Relaxed crystal structures

Zr3MoN5 (P63/mcm), relaxed in r2SCAN:
{"group": "P6_3/mcm", "cell": {"a": 6.271, "c": 5.909}, "sites": [["Zr", "6g", 0.4122, 0, 0.25], ["Mo", "2b", 0, 0, 0], ["N", "4d", "1/3", "2/3", 0], ["N", "6g", 0.7592, 0, 0.25]]}

Zr3MoN5 (Cmcm), relaxed in r2SCAN:
{"group": "Cmcm", "cell": {"a": 3.098, "b": 10.239, "c": 13.373}, "sites": [["Mo", "4a", 0, 0, 0], ["Zr", "8f", 0, 0.2646, 0.1099], ["Zr", "4c", 0, 0.5178, 0.25], ["N", "4c", 0, 0.1649, 0.25], ["N", "8f", 0, 0.3646, 0.5501], ["N", "8f", 0, 0.0888, 0.6491]]}

Zr3MoN5 (P-4), relaxed in r2SCAN:
{"group": "P-4", "cell": {"a": 7.203, "c": 8.757}, "sites": [["Mo", "4h", 0.1661, 0.098, 0.1104], ["Zr", "4h", 0.2081, 0.1055, 0.6272], ["Zr", "4h", 0.5942, 0.2609, 0.1165], ["Zr", "4h", 0.6063, 0.2885, 0.6357], ["N", "4h", 0.8934, 0.1946, 0.126], ["N", "4h", 0.8918, 0.1791, 0.6275], ["N", "4h", 0.316, 0.3728, 0.1231], ["N", "4h", 0.3231, 0.3858, 0.6265], ["N", "2g", 0, 0.5, 0.8823], ["N", "2g", 0, 0.5, 0.3715]]}

Zr3MoN5 (P21/m), relaxed in r2SCAN:
{"group": "P2_1/m", "cell": {"a": 6.189, "b": 13.35, "c": 5.347, "beta": 106.78}, "sites": [["Mo", "4f", 0.2247, 0.0001, 0.0005], ["Zr", "4f", 0.8827, 0.1099, 0.5336], ["Zr", "4f", 0.3851, 0.109, 0.5367], ["Zr", "2e", 0.012, 0.25, 0.0426], ["Zr", "2e", 0.5104, 0.25, 0.0429], ["N", "2e", 0.8313, 0.25, 0.3321], ["N", "2e", 0.3359, 0.25, 0.3359], ["N", "4f", 0.07, 0.0542, 0.2769], ["N", "4f", 0.566, 0.0481, 0.2664], ["N", "4f", 0.2049, 0.1491, 0.8272], ["N", "4f", 0.708, 0.1489, 0.8249]]}

Zr3MoN5 (C2/m), relaxed in r2SCAN:
{"group": "C2/m", "cell": {"a": 10.286, "b": 3.092, "c": 13.907, "beta": 108.34}, "sites": [["Mo", "4i", 0.1815, 0, 0.0465], ["Zr", "4i", 0.4859, 0, 0.1593], ["Zr", "4i", 0.7993, 0, 0.3021], ["Zr", "4i", 0.6058, 0, 0.4411], ["N", "2b", 0, 0.5, 0], ["N", "2c", 0, 0, 0.5], ["N", "4i", 0.8226, 0, 0.1093], ["N", "4i", 0.1452, 0, 0.1949], ["N", "4i", 0.4438, 0, 0.2996], ["N", "4i", 0.2313, 0, 0.4012]]}

Zr3MoN5 (P-1), relaxed in r2SCAN:
{"group": "P-1", "cell": {"a": 6.181, "b": 5.37, "c": 13.928, "alpha": 107.7, "beta": 89.91, "gamma": 106.79}, "sites": [["Mo", "2i", 0.8545, 0.8529, 0.0462], ["Mo", "2i", 0.3312, 0.8624, 0.0466], ["Zr", "2i", 0.9937, 0.4693, 0.1612], ["Zr", "2i", 0.4926, 0.4671, 0.1571], ["Zr", "2i", 0.1504, 0.0985, 0.3031], ["Zr", "2i", 0.6486, 0.0947, 0.3008], ["Zr", "2i", 0.0533, 0.7119, 0.4416], ["Zr", "2i", 0.5527, 0.7102, 0.4405], ["N", "1c", 0, 0.5, 0], ["N", "1e", 0.5, 0.5, 0], ["N", "2i", 0.2495, 0.4972, 0.4986], ["N", "2i", 0.1617, 0.1501, 0.1106], ["N", "2i", 0.663, 0.1336, 0.1074], ["N", "2i", 0.8256, 0.7871, 0.1952], ["N", "2i", 0.322, 0.7884, 0.1948], ["N", "2i", 0.9711, 0.3858, 0.3002], ["N", "2i", 0.4732, 0.3859, 0.2991], ["N", "2i", 0.8655, 0.9618, 0.4013], ["N", "2i", 0.366, 0.9615, 0.4011]]}

Zr3MoN5 (C2/m), relaxed in r2SCAN:
{"group": "C2/m", "cell": {"a": 16.449, "b": 3.064, "c": 9.028, "beta": 108.92}, "sites": [["Mo", "4i", 0.7915, 0, 0.12], ["Zr", "4i", -0.0115, 0, 0.1662], ["Zr", "4i", 0.1931, 0, 0.32], ["Zr", "4i", 0.5987, 0, 0.5542], ["N", "2b", 0, 0.5, 0], ["N", "2c", 0, 0, 0.5], ["N", "4i", 0.1968, 0, 0.0944], ["N", "4i", 0.5955, 0, 0.3054], ["N", "4i", 0.6072, 0, 0.8017], ["N", "4i", 0.7963, 0, 0.3943]]}

Zr3MoN5 (C2/m), relaxed in r2SCAN:
{"group": "C2/m", "cell": {"a": 10.313, "b": 3.096, "c": 26.494, "beta": 93.49}, "sites": [["Mo", "4i", 0.8754, 0, 0.0298], ["Mo", "4i", 0.5596, 0, 0.0766], ["Zr", "4i", 0.3161, 0, 0.13], ["Zr", "4i", 0.0702, 0, 0.2014], ["Zr", "4i", 0.334, 0, 0.2708], ["Zr", "4i", 0.6052, 0, 0.3298], ["Zr", "4i", 0.8675, 0, 0.4005], ["Zr", "4i", 0.6266, 0, 0.4704], ["N", "2b", 0, 0.5, 0], ["N", "2c", 0, 0, 0.5], ["N", "4i", 0.2266, 0, 0.0468], ["N", "4i", 0.9558, 0, 0.1079], ["N", "4i", 0.6736, 0, 0.1472], ["N", "4i", 0.4257, 0, 0.1998], ["N", "4i", 0.6899, 0, 0.2502], ["N", "4i", 0.9711, 0, 0.2983], ["N", "4i", 0.2497, 0, 0.3486], ["N", "4i", 0.5125, 0, 0.3996], ["N", "4i", 0.2646, 0, 0.4511]]}

Zr3MoN5 (Pnma), relaxed in r2SCAN:
{"group": "Pnma", "cell": {"a": 12.982, "b": 3.089, "c": 10.483}, "sites": [["Mo", "4c", 0.0893, 0.25, 0.0137], ["Zr", "4c", 0.1227, 0.75, 0.5061], ["Zr", "4c", 0.0038, 0.25, 0.7541], ["Zr", "4c", 0.2457, 0.25, 0.2581], ["N", "4c", 0.2421, 0.25, 0.9059], ["N", "4c", 0.0586, 0.75, 0.8814], ["N", "4c", 0.0527, 0.25, 0.383], ["N", "4c", 0.1531, 0.25, 0.6496], ["N", "4c", 0.1427, 0.75, 0.1506]]}

Zr3MoN5 (C2/m), relaxed in r2SCAN:
{"group": "C2/m", "cell": {"a": 10.546, "b": 3.099, "c": 13.389, "beta": 106.58}, "sites": [["Mo", "4i", 0.1963, 0, 0.0526], ["Zr", "4i", 0.4976, 0, 0.1473], ["Zr", "4i", 0.8096, 0, 0.2972], ["Zr", "4i", 0.6093, 0, 0.4392], ["N", "2a", 0, 0, 0], ["N", "2c", 0, 0, 0.5], ["N", "4i", 0.8302, 0, 0.1155], ["N", "4i", 0.1555, 0, 0.1985], ["N", "4i", 0.4521, 0, 0.294], ["N", "4i", 0.2356, 0, 0.402]]}

Zr3MoN5 (Pmc21), relaxed in r2SCAN:
{"group": "Pmc2_1", "cell": {"a": 3.08, "b": 12.981, "c": 10.567}, "sites": [["Zr", "2a", 0, 0.7516, 0], ["Mo", "2b", 0.5, 0.2326, 0.9969], ["Mo", "2a", 0, 0.0646, 0.9861], ["Zr", "2a", 0, 0.4651, 0.0138], ["Zr", "2b", 0.5, 0.8703, 0.2243], ["Zr", "2b", 0.5, 0.6406, 0.7613], ["Zr", "2a", 0, 0.1043, 0.2702], ["Zr", "2a", 0, 0.3792, 0.7454], ["N", "2b", 0.5, 0.7934, 0.8595], ["N", "2b", 0.5, 0.7137, 0.1392], ["N", "2a", 0, 0.8021, 0.3625], ["N", "2a", 0, 0.6939, 0.6237], ["N", "2b", 0.5, 0.105, 0.1169], ["N", "2b", 0.5, 0.3891, 0.8995], ["N", "2a", 0, 0.9076, 0.096], ["N", "2a", 0, 0.6021, 0.8974], ["N", "2b", 0.5, 0.0015, 0.8561], ["N", "2b", 0.5, 0.5082, 0.1548]]}

Zr3MoN5 (P2/m), relaxed in r2SCAN:
{"group": "P2/m", "cell": {"a": 10.42, "b": 3.099, "c": 13.623, "beta": 107.25}, "sites": [["Mo", "2m", 0.1999, 0, 0.0522], ["Mo", "2n", 0.6839, 0.5, 0.0464], ["Zr", "2m", 0.4984, 0, 0.1647], ["Zr", "2n", 0.9934, 0.5, 0.1438], ["Zr", "2m", 0.8098, 0, 0.2975], ["Zr", "2n", 0.3021, 0.5, 0.3019], ["Zr", "2m", 0.6096, 0, 0.4414], ["Zr", "2n", 0.1065, 0.5, 0.44], ["N", "1a", 0, 0, 0], ["N", "1d", 0.5, 0, 0], ["N", "1c", 0, 0, 0.5], ["N", "1h", 0.5, 0.5, 0.5], ["N", "2m", 0.8189, 0, 0.1099], ["N", "2n", 0.3385, 0.5, 0.1146], ["N", "2m", 0.153, 0, 0.1969], ["N", "2n", 0.6513, 0.5, 0.1964], ["N", "2m", 0.4466, 0, 0.3019], ["N", "2n", 0.9516, 0.5, 0.2918], ["N", "2m", 0.2325, 0, 0.4021], ["N", "2n", 0.7362, 0.5, 0.4007]]}

Zr3MoN5 (C2/m), relaxed in r2SCAN:
{"group": "C2/m", "cell": {"a": 10.351, "b": 3.105, "c": 14.402, "beta": 113.2}, "sites": [["Zr", "4i", 0.1626, 0, 0.0603], ["Zr", "4i", 0.4884, 0, 0.1812], ["Zr", "4i", 0.8194, 0, 0.328], ["Mo", "4i", 0.6392, 0, 0.4507], ["N", "2b", 0, 0.5, 0], ["N", "2c", 0, 0, 0.5], ["N", "4i", 0.8288, 0, 0.0999], ["N", "4i", 0.1468, 0, 0.2034], ["N", "4i", 0.4544, 0, 0.3118], ["N", "4i", 0.2315, 0, 0.3993]]}

ScZr3N5 (C2/m), no spin, relaxed in r2SCAN:
{"group": "C2/m", "cell": {"a": 10.491, "b": 3.134, "c": 14.071, "beta": 110.08}, "sites": [["Sc", "4i", 0.1596, 0, 0.0546], ["Zr", "4i", 0.4755, 0, 0.1631], ["Zr", "4i", 0.7933, 0, 0.3014], ["Zr", "4i", 0.6054, 0, 0.4425], ["N", "2b", 0, 0.5, 0], ["N", "2c", 0, 0, 0.5], ["N", "4i", 0.821, 0, 0.1016], ["N", "4i", 0.1327, 0, 0.2012], ["N", "4i", 0.4333, 0, 0.3014], ["N", "4i", 0.2259, 0, 0.4043]]}

Zr3MoN5 (Cm), relaxed in r2SCAN:
{"group": "Cm", "cell": {"a": 10.312, "b": 3.111, "c": 13.178, "beta": 93.45}, "sites": [["Mo", "2a", 0.843, 0, 0.0467], ["Mo", "2a", 0.1587, 0, 0.9536], ["Zr", "2a", 0.5927, 0, 0.1619], ["Zr", "2a", 0.3515, 0, 0.3118], ["Zr", "2a", 0.6234, 0, 0.4407], ["Zr", "2a", 0.4051, 0, 0.8436], ["Zr", "2a", 0.6568, 0, 0.7196], ["Zr", "2a", 0.8934, 0, 0.5676], ["N", "2a", 0.5007, 0, -0.0004], ["N", "2a", 0.2297, 0, 0.1065], ["N", "2a", 0.9528, 0, 0.195], ["N", "2a", 0.7089, 0, 0.2966], ["N", "2a", 0.9777, 0, 0.4056], ["N", "2a", 0.7666, 0, 0.8892], ["N", "2a", 0.0415, 0, 0.8023], ["N", "2a", 0.2952, 0, 0.691], ["N", "2a", 0.5383, 0, 0.5911], ["N", "2a", 0.2691, 0, 0.4797]]}

Zr3MoN5 (P-1), relaxed in HSE06:
{"group": "P-1", "cell": {"a": 6.153, "b": 5.342, "c": 13.866, "alpha": 107.72, "beta": 89.93, "gamma": 106.84}, "sites": [["Mo", "2i", 0.8554, 0.8522, 0.0457], ["Mo", "2i", 0.3298, 0.863, 0.0462], ["Zr", "2i", 0.9937, 0.4696, 0.1605], ["Zr", "2i", 0.492, 0.4657, 0.1561], ["Zr", "2i", 0.1504, 0.0994, 0.3028], ["Zr", "2i", 0.6483, 0.0943, 0.2998], ["Zr", "2i", 0.0532, 0.712, 0.4414], ["Zr", "2i", 0.5527, 0.7105, 0.4403], ["N", "1c", 0, 0.5, 0], ["N", "1e", 0.5, 0.5, 0], ["N", "2i", 0.2493, 0.4964, 0.4982], ["N", "2i", 0.1606, 0.1504, 0.1104], ["N", "2i", 0.663, 0.1328, 0.1069], ["N", "2i", 0.8254, 0.7867, 0.1953], ["N", "2i", 0.3217, 0.7883, 0.1948], ["N", "2i", 0.9706, 0.3852, 0.3001], ["N", "2i", 0.473, 0.3852, 0.299], ["N", "2i", 0.8651, 0.9605, 0.4013], ["N", "2i", 0.3657, 0.9602, 0.4011]]}

Zr3MoN5 (P21/m), relaxed in HSE06:
{"group": "P2_1/m", "cell": {"a": 6.166, "b": 13.301, "c": 5.327, "beta": 106.8}, "sites": [["Mo", "4f", 0.2289, 0.0001, 0.0003], ["Zr", "4f", 0.8821, 0.1102, 0.5307], ["Zr", "4f", 0.3842, 0.1091, 0.5341], ["Zr", "2e", 0.0109, 0.25, 0.0387], ["Zr", "2e", 0.5096, 0.25, 0.0402], ["N", "2e", 0.8312, 0.25, 0.3298], ["N", "2e", 0.3348, 0.25, 0.3332], ["N", "4f", 0.0701, 0.0528, 0.2778], ["N", "4f", 0.5664, 0.0482, 0.2675], ["N", "4f", 0.204, 0.1494, 0.8243], ["N", "4f", 0.7075, 0.1492, 0.8222]]}

Zr3MoN5 (P21/m), relaxed in r2SCAN:
{"group": "P2_1/m", "cell": {"a": 7.197, "b": 8.835, "c": 7.146, "beta": 93.61}, "sites": [["Zr", "2e", 0.0235, 0.25, 0.9934], ["Zr", "2e", 0.2341, 0.25, 0.4284], ["Zr", "4f", 0.1179, 0.5075, 0.7021], ["Zr", "4f", 0.3291, 0.5165, 0.1392], ["Mo", "2e", 0.6025, 0.25, 0.2445], ["Mo", "2e", 0.7894, 0.25, 0.5613], ["N", "2a", 0, 0, 0], ["N", "2e", 0.0895, 0.25, 0.6993], ["N", "2e", 0.301, 0.25, 0.1384], ["N", "2e", 0.5204, 0.25, 0.4986], ["N", "2e", 0.7316, 0.25, 0.8714], ["N", "2e", 0.9135, 0.25, 0.2893], ["N", "4f", 0.1899, 0.0002, 0.4104], ["N", "4f", 0.3857, 0.5256, 0.8379]]}

ScZr3N5 (P21/m), no spin, relaxed in r2SCAN:
{"group": "P2_1/m", "cell": {"a": 7.2, "b": 9.012, "c": 7.26, "beta": 92.75}, "sites": [["Zr", "2e", 0.0174, 0.25, 1.0034], ["Zr", "2e", 0.248, 0.25, 0.4259], ["Zr", "4f", 0.1157, 0.4961, 0.6998], ["Zr", "4f", 0.3294, 0.5144, 0.128], ["Sc", "2e", 0.5984, 0.25, 0.1915], ["Sc", "2e", 0.7815, 0.25, 0.5817], ["N", "2a", 0, 0, 0], ["N", "2e", 0.0969, 0.25, 0.7064], ["N", "2e", 0.2904, 0.25, 0.1352], ["N", "2e", 0.5205, 0.25, 0.4623], ["N", "2e", 0.7221, 0.25, 0.8771], ["N", "2e", 0.8973, 0.25, 0.2868], ["N", "4f", 0.1811, 0.0028, 0.4117], ["N", "4f", 0.3832, 0.5162, 0.8457]]}

Zr3MoN5 (P21/m), relaxed in r2SCAN+rVV10:
{"group": "P2_1/m", "cell": {"a": 7.183, "b": 8.82, "c": 7.124, "beta": 93.59}, "sites": [["Zr", "2e", 0.0237, 0.25, 0.9943], ["Zr", "2e", 0.2344, 0.25, 0.4288], ["Zr", "4f", 0.1175, 0.5072, 0.7023], ["Zr", "4f", 0.3291, 0.5163, 0.1392], ["Mo", "2e", 0.6027, 0.25, 0.2437], ["Mo", "2e", 0.7897, 0.25, 0.5616], ["N", "2a", 0, 0, 0], ["N", "2e", 0.0892, 0.25, 0.6993], ["N", "2e", 0.3018, 0.25, 0.1376], ["N", "2e", 0.5206, 0.25, 0.4994], ["N", "2e", 0.7311, 0.25, 0.8727], ["N", "2e", 0.9141, 0.25, 0.2898], ["N", "4f", 0.1903, 0.0001, 0.4104], ["N", "4f", 0.3855, 0.5247, 0.8373]]}

Zr3MoN5 (P-1), relaxed in r2SCAN+rVV10:
{"group": "P-1", "cell": {"a": 6.172, "b": 5.36, "c": 13.89, "alpha": 107.75, "beta": 89.91, "gamma": 106.8}, "sites": [["Mo", "2i", 0.8541, 0.8523, 0.0462], ["Mo", "2i", 0.3311, 0.8617, 0.0466], ["Zr", "2i", 0.9936, 0.469, 0.1612], ["Zr", "2i", 0.4926, 0.4668, 0.1572], ["Zr", "2i", 0.1505, 0.0987, 0.303], ["Zr", "2i", 0.6487, 0.0949, 0.3007], ["Zr", "2i", 0.0533, 0.7121, 0.4416], ["Zr", "2i", 0.5528, 0.7105, 0.4406], ["N", "1c", 0, 0.5, 0], ["N", "1e", 0.5, 0.5, 0], ["N", "2i", 0.2495, 0.4972, 0.4986], ["N", "2i", 0.1615, 0.1494, 0.111], ["N", "2i", 0.6628, 0.1329, 0.1078], ["N", "2i", 0.8255, 0.7874, 0.1953], ["N", "2i", 0.322, 0.7887, 0.1949], ["N", "2i", 0.9713, 0.3864, 0.3003], ["N", "2i", 0.4734, 0.3866, 0.2991], ["N", "2i", 0.8656, 0.9619, 0.4011], ["N", "2i", 0.3661, 0.9617, 0.4009]]}
